Relaxed structures from a DFT study of these cases:
- an O vacancy with added 2 H near the interface of amorphous Al2O3 on amorphous SiO2
- an O vacancy near the interface of amorphous Al2O3 on amorphous SiO2

They can include metastable forms and reference structures, such as a clean host or a free molecule. Learned potentials proposed many of the starting structures, and made any amorphous part.

A periodic cell (Al52H2O147Si35, charge +2), relaxed in r2SCAN:
236
Lattice="11 0 0 0 11 0 0 0 24.3453" pbc="T T T"
Al 2.393 8.313 0.047
Al 5.335 0.994 0.124
Al 2.494 2.904 0.185
O 2.884 6.301 0.226
Si 7.11 7.369 0.247
O 1.06 1.926 0.378
Si 8.901 5.109 0.438
O 4.196 8.656 0.365
O 4.07 2.16 0.55
Al 6.011 4.772 0.605
O 2.364 10.223 0.586
Al 0.885 0.18 0.702
Al 10.532 2.78 0.827
O 9.434 1.518 1.109
O 7.662 4.309 1.211
O 6.058 6.504 1.196
Al 9.836 7.702 1.225
O 8.079 8.248 1.257
Al 3.827 9.982 1.58
O 5.116 0.175 1.735
O 9.536 5.973 1.701
O 1.864 7.931 1.714
O 2.611 3.68 1.844
Al 2.385 6.25 1.961
O 5.432 4.093 2.124
Al 4.157 2.935 2.219
O 10.915 3.5 2.41
Al 8.495 1.213 2.474
O 0.631 10.859 2.463
O 10.495 8.536 2.563
O 7.482 10.801 2.73
Al 7.399 9.062 2.806
Al 1.252 9.179 2.821
Al 5.445 6.754 2.916
Al 7.099 4.063 3.021
Al 10.362 5.094 3.028
O 1.196 5.498 3.036
O 5.789 8.444 2.975
O 7.093 2.225 3.099
Al 5.934 0.83 3.222
O 3.711 6.382 3.197
O 3.06 9.88 3.162
Al 1.494 3.655 3.311
O 4.421 1.971 3.671
Al 0.323 0.853 3.866
O 9.604 1.33 3.876
O 8.706 4.182 3.881
O 1.649 1.977 4.012
O 6.404 5.617 3.972
O 8.372 8.427 4.106
O 10.062 6.298 4.265
Al 10.178 8.034 4.294
O 2.825 4.034 4.521
O 0.957 8.564 4.468
Al 3.878 10.307 4.64
O 5.567 10.851 4.677
Al 3.088 5.735 4.787
Al 3.2 2.327 5.052
Al 9.341 2.59 5.09
O 10.823 3.574 5.171
Al 9.17 5.279 5.374
O 0.269 10.861 5.388
O 3.57 8.821 5.576
O 3.053 0.536 5.651
Al 6.237 5.985 5.784
Al 7.916 8.287 5.827
O 4.41 5.815 5.928
Al 1.888 8.312 5.886
O 1.931 6.572 5.955
O 8.056 6.432 6.133
O 6.152 7.789 6.145
O 7.977 10.131 6.113
Al 6.509 0.13 6.196
O 9.829 8.393 6.163
O 8.65 3.769 6.349
Al 9.688 10.571 6.294
Al 1.604 0.082 6.522
O 9.619 1.401 6.535
O 6.696 1.768 6.588
O 10.427 5.595 6.747
Al 4.767 8.591 6.822
O 3.539 2.992 6.897
Al 10.647 3.847 6.91
O 6.125 4.611 6.999
Al 7.207 3.255 7.234
O 5.599 10.089 7.238
O 1.681 9.464 7.309
Al 4.331 4.636 7.389
O 1.264 4.097 7.522
Al 1.431 5.843 7.51
Al 9.718 6.984 7.588
O 1.197 1.336 7.658
Al 2.209 2.752 8.101
O 9.972 10.558 8.105
Al 10.453 1.323 8.23
O 3.077 5.718 8.271
O 0.381 7.07 8.433
O 8.528 8.138 8.396
O 10.125 3.065 8.458
O 4.039 8.738 8.461
Al 2.45 9.309 8.945
O 7.492 3.451 9.019
O 8.924 5.809 8.95
Al 5.643 9.713 8.975
Al 8.727 9.752 8.985
O 4.615 4.171 9.233
O 7.252 10.526 9.336
Al 9.119 4.111 9.426
Al 7.663 6.952 9.519
O 4.976 0.204 9.714
O 6.209 8.12 9.726
O 1.984 2.701 9.872
Al 6.159 4.056 10.014
Al 3.303 5.144 10.019
O 2.405 10.734 9.989
O 10.852 0.969 10.106
Al 0.664 6.884 10.158
O 1.991 8.093 10.227
O 1.492 5.347 10.267
O 6.549 5.761 10.429
Al 6.56 0.821 10.484
H 9.427 10.052 10.697
Al 1.634 1.195 10.77
O 8.261 1.3 10.819
O 9.918 4.116 10.987
O 3.987 6.578 11.004
O 8.359 7.712 11.048
Si 9.617 0.541 11.094
O 5.976 2.586 11.097
Al 4.022 10.726 11.113
Al 5.647 7.197 11.15
Al 1.298 3.919 11.375
O 10.753 7.483 11.48
Si 2.98 7.806 11.52
H 7.581 8.098 11.54
O 3.99 9.031 11.617
O 3.152 4.093 11.701
O 5.801 0.001 11.926
O 3.029 0.803 12.101
O 0.885 2.279 12.161
O 7.647 4.012 12.305
Si 9.422 7.332 12.318
Si 9.232 4.33 12.453
O 10.066 0.597 12.633
Si 6.433 3.035 12.643
O 6.394 7.861 12.615
O 0.821 4.911 12.76
O 2.168 7.299 12.782
O 9.211 5.868 12.924
Si 10.732 1.943 13.318
Si 3.637 3.986 13.271
O 5.262 3.959 13.26
O 8.847 8.377 13.405
Si 6.1 0.28 13.502
O 6.813 1.748 13.539
O 9.755 3.204 13.46
Si 1.637 5.972 13.632
Si 3.225 1.011 13.737
Si 7.259 8.489 13.87
O 3.138 2.604 13.973
O 3.03 5.235 14.107
O 6.99 10.086 14.075
O 4.652 0.405 14.192
O 2.127 0.128 14.495
O 0.104 1.599 14.822
O 0.655 6.55 14.754
O 6.989 7.744 15.247
Si 1.045 0.561 15.635
Si 10.966 6.536 16.22
O 0.236 10.317 16.204
O 9.801 5.417 16.398
O 10.279 7.977 16.492
O 1.807 1.321 16.799
Si 6.853 7.821 16.875
O 5.384 7.272 17.242
O 1.152 6.263 17.258
Si 10.657 9.306 17.332
O 7.098 9.392 17.305
O 7.791 6.681 17.518
O 8.133 1.157 17.606
O 1.684 3.729 17.662
Si 8.842 5.476 17.728
O 8.194 3.975 17.921
O 3.184 8.284 17.934
Si 1.84 2.207 18.136
O 9.428 9.965 18.116
Si 7.944 10.571 18.109
Si 1.859 5.218 18.252
O 3.42 5.652 18.267
Si 4.206 7.079 18.304
O 0.691 8.919 18.488
Si 7.988 2.494 18.59
O 3.268 1.981 18.863
O 9.753 6.019 18.958
Si 2.194 8.956 19.015
O 0.709 1.689 19.195
O 6.498 2.27 19.224
O 2.607 10.481 19.23
O 7.245 10.75 19.568
O 1.116 5.222 19.699
Si 3.297 0.752 19.923
O 9.024 2.402 19.856
O 4.717 7.227 19.851
O 4.801 0.387 20.244
Si 6.3 0.944 20.163
Si 10.664 5.705 20.267
O 2.337 8.083 20.372
Si 0.753 1.341 20.8
O 9.726 4.668 21.065
Si 3.67 7.484 21.07
O 10.911 0.045 21.247
O 2.336 1.163 21.186
Si 9.561 3.101 21.232
O 10.968 6.813 21.367
O 0.044 2.549 21.599
O 6.596 1.341 21.674
O 3.386 6.163 21.945
O 4.296 8.601 22.056
O 9.87 8.918 22.166
O 8.547 2.822 22.457
Si 10.064 10.47 22.522
Si 10.976 7.815 22.618
O 8.637 0.196 22.727
Si 7.696 1.497 22.829
O 1.484 8.292 22.953
O 2.476 4.046 23.282
Si 3.435 5.327 23.319
Si 5.05 9.118 23.35
O 5.107 10.692 23.392
O 6.465 8.33 23.512
O 4.958 4.856 23.636
O 7.969 6.155 23.907
O 10.82 10.5 23.933
O 10.448 7.258 24.053
O 6.867 1.722 24.204
O 10.015 4.153 24.227

A periodic cell (Al52H2O147Si35, charge +1, net moment 1 μB), relaxed in r2SCAN:
236
Lattice="11 0 0 0 11 0 0 0 24.3453" pbc="T T T"
Al 5.301 1.028 0.102
Al 2.348 8.385 0.054
Al 2.421 2.906 0.188
O 2.839 6.343 0.245
O 0.974 1.929 0.279
Si 7.079 7.443 0.299
Si 8.825 5.16 0.441
O 4.148 8.72 0.354
O 4.031 2.193 0.503
Al 5.897 4.847 0.585
O 2.312 10.282 0.562
Al 0.804 0.201 0.683
Al 10.454 2.807 0.745
O 9.374 1.512 1.011
O 7.544 4.357 1.139
O 5.987 6.564 1.195
Al 9.81 7.712 1.303
O 8.051 8.27 1.341
Al 3.76 10.041 1.574
O 5.061 0.214 1.712
O 9.483 5.98 1.708
O 1.827 8.006 1.719
O 2.51 3.577 1.869
Al 2.327 6.327 1.974
O 5.317 4.121 2.078
Al 4.082 2.918 2.21
O 10.854 3.502 2.317
Al 8.392 1.213 2.353
O 0.607 10.903 2.458
O 10.46 8.589 2.619
O 7.41 10.809 2.729
Al 6.976 4.096 2.949
Al 5.385 6.797 2.933
Al 7.381 9.07 2.917
Al 1.208 9.218 2.861
O 7.003 2.244 3.016
O 1.147 5.512 2.966
O 5.758 8.472 3.02
Al 10.322 5.083 3.051
Al 5.866 0.834 3.223
O 3.652 6.423 3.209
O 3.028 9.913 3.164
Al 1.388 3.686 3.339
O 9.517 1.363 3.746
O 4.345 1.958 3.666
O 8.593 4.226 3.708
Al 0.236 0.865 3.867
O 6.31 5.612 3.935
O 1.51 2.026 4.106
O 10.008 6.366 4.203
O 8.354 8.491 4.229
Al 10.156 8.083 4.377
O 2.792 4.038 4.505
O 0.963 8.603 4.507
Al 9.298 2.844 4.698
Al 3.822 10.293 4.67
O 5.514 10.875 4.703
O 10.728 3.947 4.828
Al 3.078 5.729 4.801
Al 3.119 2.318 5.053
Al 9.237 5.348 5.375
O 0.138 10.861 5.381
O 2.938 0.508 5.639
O 3.537 8.802 5.605
Al 6.232 5.977 5.761
O 1.876 6.515 5.936
Al 1.845 8.261 5.943
O 4.389 5.82 5.954
Al 7.993 8.266 6.008
O 8.006 6.365 6.089
O 6.152 7.779 6.142
O 8.085 10.248 6.082
Al 6.532 0.106 6.183
Al 9.569 0.193 6.228
O 9.966 1.899 6.154
O 8.601 3.813 6.184
O 9.889 8.144 6.216
Al 1.489 0.032 6.526
O 6.852 1.714 6.614
Al 10.508 3.563 6.749
O 10.399 5.444 6.823
Al 4.777 8.583 6.818
O 3.557 2.919 6.874
O 6.093 4.546 6.939
Al 7.252 3.267 7.178
O 5.678 10.05 7.244
O 1.174 3.864 7.261
O 1.642 9.441 7.338
Al 4.317 4.571 7.362
Al 1.276 5.647 7.402
Al 9.753 6.934 7.606
O 1.232 1.226 7.777
O 9.785 0 7.986
Al 2.207 2.719 8.065
O 8.305 8.1 8.12
O 2.922 5.45 8.215
O 0.416 6.978 8.397
O 4.052 8.738 8.446
O 10.104 2.994 8.501
Al 10.678 1.343 8.686
Al 8.921 9.675 8.843
Al 2.477 9.334 8.95
O 7.546 3.492 8.967
O 8.965 5.856 9.003
Al 5.747 9.661 8.979
O 4.646 4.18 9.225
Al 9.166 4.138 9.429
Al 7.617 6.959 9.437
O 7.394 10.38 9.402
O 5.1 0.159 9.704
O 1.896 2.69 9.848
O 6.175 8.067 9.761
Al 6.195 4.02 9.981
Al 3.277 5.1 9.998
O 2.495 10.767 9.997
Al 0.659 6.924 10.128
O 2.008 8.106 10.217
O 1.483 5.378 10.302
O 10.937 0.821 10.387
O 6.599 5.715 10.419
Al 6.698 0.713 10.491
Al 1.722 1.207 10.871
O 8.355 1.218 10.938
O 6.046 2.522 11.041
O 10 4.103 11.002
O 4.006 6.557 10.969
O 8.351 7.745 10.951
Al 4.093 10.716 11.083
Al 5.708 7.114 11.201
H 7.803 8.513 11.166
H 9.492 9.961 11.315
Si 9.649 0.41 11.408
Al 1.238 3.972 11.397
O 10.758 7.452 11.499
Si 3.018 7.8 11.494
O 4.001 9.039 11.616
O 3.133 4.061 11.67
O 5.844 10.959 11.936
O 3.115 0.828 12.092
O 0.952 2.345 12.246
O 7.713 3.915 12.264
Si 9.38 7.359 12.257
Si 9.258 4.349 12.448
Si 6.471 2.975 12.588
O 6.315 7.735 12.721
O 0.836 4.964 12.803
O 9.123 5.895 12.842
O 2.218 7.32 12.781
O 10.093 0.752 12.919
O 5.306 3.952 13.146
Si 3.68 3.979 13.217
O 8.804 8.374 13.368
Si 6.106 0.233 13.515
Si 10.822 2.102 13.451
O 6.791 1.719 13.551
O 9.83 3.356 13.556
Si 1.705 6.002 13.64
Si 3.265 1.017 13.734
Si 7.225 8.421 13.879
O 3.23 2.609 13.979
O 3.105 5.237 14.061
O 6.96 10.025 14.106
O 4.654 0.351 14.208
O 2.095 0.171 14.435
O 0.792 6.559 14.832
O 0.275 1.855 14.961
O 7.048 7.719 15.306
Si 1.108 0.647 15.644
O 0.181 10.465 16.181
Si 0.052 6.559 16.267
O 9.847 5.479 16.429
O 10.419 8.028 16.512
O 2.015 1.251 16.807
Si 6.879 7.796 16.924
O 5.429 7.179 17.293
Si 10.702 9.401 17.313
O 1.169 6.213 17.36
O 7.077 9.375 17.368
O 8.148 1.146 17.598
O 7.857 6.705 17.599
O 1.627 3.641 17.731
Si 8.902 5.488 17.768
O 8.261 3.975 17.916
O 3.157 8.111 17.87
O 9.429 9.949 18.115
Si 7.948 10.567 18.127
Si 1.883 2.116 18.156
Si 1.865 5.13 18.317
O 3.445 5.518 18.296
Si 4.213 6.96 18.311
O 0.788 9.132 18.454
Si 8.034 2.493 18.576
Si 2.295 8.955 18.933
O 3.267 1.996 18.983
O 9.799 5.976 19.03
O 2.965 10.401 19.047
O 0.737 1.43 19.105
O 6.537 2.301 19.205
O 7.268 10.786 19.593
O 9.069 2.366 19.839
O 1.146 5.152 19.776
Si 3.367 0.677 19.928
O 4.673 7.175 19.865
Si 6.359 1.009 20.192
Si 10.689 5.627 20.347
O 2.338 8.157 20.344
O 4.864 0.479 20.379
Si 0.742 1.191 20.734
O 2.285 0.847 21.143
O 9.722 4.585 21.118
Si 3.631 7.503 21.076
Si 9.677 3 21.219
O 10.711 0.08 21.264
O 0.231 2.562 21.407
O 0.005 6.701 21.477
O 6.714 1.479 21.667
O 3.273 6.201 21.947
O 4.322 8.593 22.047
O 9.878 8.838 22.124
O 8.855 2.529 22.523
Si 9.963 10.383 22.541
Si 10.991 7.785 22.661
O 8.469 10.952 22.8
Si 7.755 1.396 22.883
O 1.493 8.315 22.93
O 2.401 4.085 23.314
Si 3.35 5.37 23.326
Si 5.024 9.169 23.349
O 5.06 10.746 23.342
O 4.89 4.92 23.585
O 6.452 8.428 23.574
O 7.95 6.263 23.921
O 10.759 10.456 23.925
O 10.484 7.327 24.133
O 6.875 1.688 24.214
O 9.912 4.202 24.185

A periodic cell (Al52H2O147Si35, charge +2), relaxed in r2SCAN:
236
Lattice="11 0 0 0 11 0 0 0 24.3453" pbc="T T T"
Al 2.368 8.341 0.047
Al 5.305 1.006 0.105
Al 2.451 2.902 0.182
O 2.854 6.326 0.231
O 1.015 1.92 0.32
Si 7.104 7.417 0.289
Si 8.865 5.138 0.428
O 4.17 8.678 0.38
O 4.042 2.173 0.521
Al 5.942 4.82 0.567
O 2.332 10.249 0.565
Al 0.843 0.186 0.675
Al 10.498 2.795 0.773
O 9.414 1.513 1.057
O 7.589 4.335 1.14
O 6.015 6.539 1.192
Al 9.836 7.701 1.282
O 8.07 8.245 1.345
Al 3.778 10.019 1.564
O 5.075 0.194 1.725
O 9.517 5.966 1.699
O 1.829 7.969 1.714
O 2.548 3.61 1.865
Al 2.347 6.293 1.962
O 5.36 4.101 2.069
Al 4.11 2.918 2.207
Al 8.417 1.199 2.374
O 10.884 3.483 2.36
O 0.636 10.884 2.454
O 10.471 8.576 2.613
O 7.427 10.799 2.731
Al 1.23 9.195 2.845
Al 7.011 4.078 2.941
Al 5.402 6.767 2.915
Al 7.397 9.062 2.89
O 7.038 2.23 3.046
Al 10.343 5.082 3.046
O 1.166 5.508 2.993
O 5.796 8.434 3.055
Al 5.886 0.83 3.213
O 3.669 6.405 3.206
O 3.051 9.88 3.16
Al 1.433 3.687 3.335
O 4.374 1.956 3.669
O 8.625 4.208 3.718
Al 0.282 0.863 3.843
O 9.53 1.307 3.812
O 6.323 5.587 3.934
O 1.543 2.027 4.11
O 9.997 6.364 4.203
O 8.383 8.586 4.254
Al 10.184 8.078 4.362
O 2.822 4.036 4.519
O 0.971 8.589 4.505
Al 9.321 2.83 4.718
Al 3.853 10.262 4.657
O 5.551 10.857 4.699
Al 3.084 5.733 4.803
O 10.735 3.944 4.879
Al 3.154 2.315 5.057
Al 9.274 5.31 5.378
O 0.206 10.856 5.366
O 2.994 0.493 5.635
O 3.552 8.776 5.598
Al 6.226 5.93 5.746
O 1.876 6.507 5.948
Al 7.997 8.13 5.939
Al 1.859 8.25 5.937
O 4.39 5.854 5.972
O 8.008 6.309 6.068
Al 6.475 0.112 6.204
Al 9.67 0.199 6.19
O 10.003 1.888 6.198
O 8.613 3.785 6.199
O 6.186 7.749 6.165
O 9.868 8.121 6.214
O 8.104 10.234 6.358
Al 1.554 0.022 6.527
O 6.873 1.687 6.649
Al 10.533 3.565 6.776
O 10.411 5.445 6.848
Al 4.773 8.514 6.817
O 3.568 2.916 6.886
O 6.079 4.509 6.906
Al 7.256 3.26 7.189
O 5.635 10.018 7.232
O 1.19 3.869 7.308
O 1.653 9.425 7.337
Al 4.318 4.574 7.376
Al 1.294 5.652 7.431
Al 9.775 6.928 7.633
O 1.258 1.217 7.763
O 9.883 10.913 7.982
Al 2.226 2.706 8.085
O 2.94 5.474 8.231
O 8.392 8.139 8.185
Al 8.46 9.906 8.19
O 0.414 7.004 8.43
O 4.037 8.707 8.447
O 10.099 2.98 8.507
Al 10.7 1.335 8.663
O 7.542 3.514 8.968
O 8.958 5.87 8.998
Al 2.461 9.301 8.966
Al 5.627 9.674 8.989
O 4.663 4.192 9.227
O 7.283 10.488 9.278
Al 9.166 4.144 9.424
Al 7.644 7.005 9.474
O 5.008 0.173 9.714
O 6.191 8.123 9.762
O 1.903 2.651 9.86
Al 6.21 4.06 9.999
Al 3.292 5.09 10.018
O 2.449 10.718 10.027
Al 0.684 6.871 10.159
O 2.016 8.069 10.226
O 10.92 0.807 10.349
O 1.488 5.327 10.289
O 6.603 5.764 10.41
Al 6.623 0.768 10.469
Al 1.695 1.174 10.889
O 8.313 1.204 10.87
O 6.019 2.541 11.031
O 9.996 4.107 10.988
O 4.019 6.545 10.981
O 8.389 7.785 10.95
H 9.466 9.941 11.12
Al 4.06 10.701 11.125
Al 5.707 7.16 11.204
H 7.865 8.57 11.159
Si 9.605 0.385 11.318
Al 1.243 3.932 11.405
O 10.764 7.453 11.483
Si 3.02 7.775 11.512
O 4.016 9.009 11.616
O 3.131 4.046 11.679
O 5.827 10.969 11.919
O 3.076 0.797 12.125
O 0.915 2.303 12.238
O 7.693 3.936 12.211
Si 9.394 7.361 12.265
Si 9.248 4.343 12.432
Si 6.46 2.992 12.582
O 6.343 7.76 12.711
O 10.038 0.687 12.839
O 0.82 4.939 12.791
O 9.126 5.89 12.829
O 2.202 7.294 12.782
Si 3.671 3.974 13.234
O 5.298 3.96 13.154
Si 10.758 2.03 13.416
O 8.832 8.384 13.368
Si 6.114 0.245 13.501
O 6.801 1.729 13.523
O 9.784 3.301 13.514
Si 1.674 5.98 13.646
Si 3.259 1.007 13.767
Si 7.249 8.441 13.875
O 3.222 2.602 13.985
O 3.076 5.224 14.072
O 6.99 10.048 14.075
O 4.667 0.355 14.2
O 2.114 0.165 14.5
O 0.727 6.55 14.801
O 0.191 1.759 14.923
O 7.059 7.74 15.295
Si 1.072 0.624 15.671
Si 10.999 6.56 16.248
O 0.201 10.406 16.207
O 9.817 5.456 16.423
O 10.33 8.015 16.483
O 1.908 1.299 16.84
Si 6.874 7.821 16.912
O 1.151 6.272 17.321
O 5.407 7.246 17.261
Si 10.668 9.354 17.324
O 7.083 9.397 17.352
O 8.133 1.161 17.62
O 7.82 6.701 17.584
O 1.666 3.717 17.683
Si 8.868 5.489 17.761
O 8.224 3.982 17.941
O 3.189 8.249 17.917
O 9.426 9.965 18.126
Si 7.944 10.578 18.134
Si 1.865 2.203 18.167
Si 1.862 5.203 18.284
O 3.429 5.622 18.276
Si 4.214 7.052 18.307
O 0.722 8.992 18.468
Si 8.002 2.501 18.603
O 3.275 2.027 18.939
O 9.783 6.01 18.998
Si 2.227 8.976 18.985
O 0.72 1.64 19.192
O 6.511 2.289 19.241
O 2.697 10.489 19.163
O 7.264 10.774 19.602
O 1.136 5.194 19.741
Si 3.317 0.747 19.939
O 9.037 2.386 19.87
O 4.7 7.213 19.862
Si 6.314 0.969 20.186
O 4.82 0.402 20.278
Si 10.682 5.675 20.309
O 2.34 8.137 20.367
Si 0.749 1.3 20.799
O 9.724 4.64 21.092
Si 3.648 7.491 21.07
O 10.856 0.038 21.247
O 2.322 1.075 21.199
Si 9.585 3.069 21.247
O 10.993 6.76 21.43
O 0.084 2.54 21.585
O 6.591 1.384 21.699
O 3.299 6.175 21.93
O 4.319 8.561 22.079
O 9.862 8.878 22.145
O 8.609 2.743 22.492
Si 10.024 10.431 22.514
Si 10.979 7.808 22.642
O 8.576 0.112 22.727
Si 7.701 1.456 22.852
O 1.484 8.315 22.941
O 2.421 4.069 23.303
Si 3.374 5.352 23.308
Si 5.034 9.138 23.367
O 5.037 10.713 23.373
O 4.91 4.899 23.588
O 6.476 8.419 23.582
O 7.966 6.231 23.916
O 10.776 10.473 23.929
O 10.47 7.306 24.103
O 6.875 1.668 24.236
O 9.968 4.18 24.2

A periodic cell (Al52H2O147Si35), relaxed in r2SCAN:
236
Lattice="11 0 0 0 11 0 0 0 24.3453" pbc="T T T"
Al 5.279 1.021 0.097
Al 2.316 8.406 0.06
Al 2.387 2.897 0.174
O 2.799 6.346 0.241
O 0.935 1.926 0.267
Si 7.066 7.448 0.304
O 4.119 8.725 0.343
Si 8.798 5.16 0.448
O 3.995 2.176 0.479
Al 5.856 4.849 0.571
O 2.29 10.292 0.564
Al 0.776 0.203 0.697
Al 10.419 2.804 0.754
O 9.336 1.507 1.013
O 7.503 4.357 1.107
O 5.958 6.564 1.173
Al 9.789 7.697 1.335
O 8.035 8.268 1.352
Al 3.739 10.034 1.585
O 5.041 0.206 1.7
O 9.452 5.968 1.721
O 1.803 8.024 1.723
O 2.479 3.563 1.845
O 5.278 4.099 2.042
Al 2.286 6.338 1.973
Al 4.047 2.902 2.196
O 10.83 3.494 2.318
Al 8.364 1.221 2.372
O 0.579 10.91 2.469
O 10.437 8.596 2.635
O 7.387 10.807 2.732
Al 6.94 4.086 2.929
O 1.11 5.509 2.946
Al 5.355 6.806 2.914
Al 7.359 9.07 2.94
Al 1.18 9.223 2.885
O 6.951 2.235 2.99
O 5.727 8.483 2.977
Al 10.264 5.058 3.094
Al 5.836 0.823 3.222
O 3.624 6.43 3.188
O 3.004 9.918 3.169
Al 1.366 3.691 3.317
O 4.306 1.937 3.646
O 8.563 4.183 3.652
O 9.488 1.39 3.753
Al 0.197 0.875 3.884
O 6.254 5.589 3.88
O 1.471 2.039 4.103
O 9.992 6.382 4.212
O 8.323 8.487 4.249
Al 10.12 8.1 4.403
O 2.782 4.029 4.46
O 0.937 8.614 4.53
Al 9.28 2.883 4.705
Al 3.797 10.3 4.679
O 5.49 10.883 4.715
O 10.698 4.006 4.827
Al 3.068 5.714 4.779
Al 3.09 2.317 5.043
O 0.105 10.876 5.393
Al 9.279 5.437 5.481
O 2.905 0.518 5.626
O 3.517 8.815 5.609
Al 6.188 5.957 5.714
O 4.368 5.754 5.93
O 1.882 6.506 5.896
O 7.914 6.345 5.979
Al 1.833 8.257 5.962
O 8.087 10.274 6.042
O 6.068 7.766 6.054
Al 7.939 8.206 6.053
Al 6.545 0.11 6.186
O 9.962 1.93 6.152
O 8.618 3.853 6.195
O 9.863 8.137 6.235
Al 9.542 0.223 6.26
Al 1.464 0.042 6.53
O 6.87 1.724 6.624
O 3.56 2.898 6.849
Al 10.487 3.59 6.765
Al 4.768 8.601 6.818
O 6.092 4.529 6.924
O 10.389 5.506 6.913
Al 7.273 3.283 7.183
O 1.176 3.853 7.174
O 1.644 9.463 7.332
O 5.724 10.032 7.256
Al 4.333 4.531 7.356
Al 1.309 5.628 7.366
O 1.226 1.244 7.777
Al 9.91 7.146 7.783
O 9.752 0.038 8.012
Al 2.2 2.744 8.036
O 8.085 8.045 8.004
O 2.924 5.359 8.202
O 0.647 6.99 8.341
O 4.047 8.723 8.434
O 10.136 3.029 8.519
Al 10.673 1.358 8.688
Al 9.095 9.513 8.829
Al 2.483 9.343 8.945
O 7.595 3.544 8.962
Al 5.864 9.614 8.982
O 9.061 5.935 9.096
O 4.671 4.18 9.237
Al 9.215 4.2 9.438
Al 7.611 6.962 9.42
O 7.525 10.263 9.48
O 5.207 0.116 9.693
O 1.919 2.737 9.819
O 6.152 8.037 9.796
Al 6.223 4.011 9.98
Al 3.27 5.104 9.996
O 2.562 10.812 9.956
Al 0.622 7.037 10.108
O 1.479 5.458 10.329
O 2.01 8.172 10.265
O 10.988 0.836 10.383
O 6.628 5.696 10.435
Al 6.79 0.639 10.495
Al 1.773 1.249 10.834
O 8.413 1.211 10.957
O 6.093 2.496 11.025
O 10.041 4.108 11.026
O 4.015 6.569 10.975
O 8.31 7.729 10.988
Al 4.14 10.717 11.046
H 7.928 8.616 11.074
Al 5.736 7.085 11.23
H 9.586 9.954 11.316
Si 9.716 0.406 11.407
Al 1.209 4.037 11.396
Si 3.037 7.82 11.508
O 10.78 7.453 11.579
O 4.009 9.068 11.645
O 3.124 4.078 11.665
O 5.89 10.943 11.941
O 3.162 0.851 12.062
O 0.982 2.379 12.231
O 7.737 3.894 12.274
Si 9.37 7.361 12.268
Si 9.271 4.351 12.46
Si 6.492 2.95 12.571
O 0.849 4.98 12.845
O 2.262 7.338 12.817
O 6.278 7.689 12.784
O 10.155 0.753 12.921
O 9.107 5.893 12.854
O 5.316 3.926 13.117
Si 3.691 3.979 13.2
Si 10.863 2.12 13.435
O 8.789 8.366 13.391
Si 6.122 0.221 13.518
O 6.809 1.706 13.559
O 9.852 3.357 13.565
Si 3.287 1.022 13.703
Si 1.743 6.018 13.652
Si 7.212 8.4 13.897
O 3.239 2.61 13.971
O 3.139 5.234 14.065
O 6.944 10.005 14.141
O 4.665 0.355 14.2
O 2.114 0.175 14.408
O 0.854 6.562 14.876
O 0.316 1.879 14.953
O 7.061 7.705 15.338
Si 1.131 0.653 15.615
O 0.188 10.479 16.154
Si 0.079 6.561 16.284
O 9.863 5.49 16.443
O 10.446 8.033 16.525
O 2.034 1.239 16.797
Si 6.889 7.783 16.945
O 5.444 7.153 17.323
Si 10.72 9.423 17.295
O 1.162 6.206 17.41
O 7.08 9.363 17.396
O 8.154 1.143 17.595
O 7.875 6.705 17.633
O 1.606 3.622 17.755
Si 8.921 5.486 17.781
O 8.277 3.971 17.914
O 3.156 8.073 17.859
O 9.442 9.956 18.102
Si 7.956 10.565 18.129
Si 1.876 2.09 18.151
Si 1.863 5.107 18.344
O 3.447 5.486 18.307
Si 4.213 6.93 18.319
O 0.818 9.185 18.434
Si 8.043 2.491 18.571
Si 2.317 8.952 18.912
O 3.254 1.982 18.991
O 3.044 10.373 19.016
O 0.732 1.374 19.082
O 9.811 5.951 19.058
O 6.541 2.306 19.191
O 7.276 10.794 19.594
O 9.073 2.357 19.838
O 1.158 5.133 19.809
Si 3.378 0.653 19.919
O 4.653 7.158 19.876
Si 6.369 1.022 20.19
O 2.328 8.167 20.331
O 4.873 0.503 20.395
Si 10.699 5.605 20.377
Si 0.732 1.139 20.712
O 2.271 0.771 21.117
O 9.738 4.553 21.143
Si 3.608 7.503 21.08
Si 9.697 2.967 21.223
O 10.677 0.056 21.252
O 0.254 2.527 21.374
O 10.998 6.683 21.507
O 6.742 1.509 21.652
O 3.227 6.206 21.945
O 4.312 8.591 22.041
O 9.858 8.817 22.136
O 8.899 2.475 22.534
Si 9.939 10.367 22.544
Si 10.979 7.777 22.684
O 8.439 10.922 22.799
Si 7.755 1.382 22.89
O 1.479 8.326 22.924
O 2.368 4.083 23.302
Si 3.31 5.375 23.326
Si 5.007 9.169 23.349
O 5.05 10.746 23.323
O 4.854 4.93 23.565
O 6.436 8.433 23.578
O 7.951 6.282 23.921
O 10.745 10.461 23.918
O 6.852 1.685 24.198
O 9.88 4.199 24.187
O 10.49 7.337 24.165
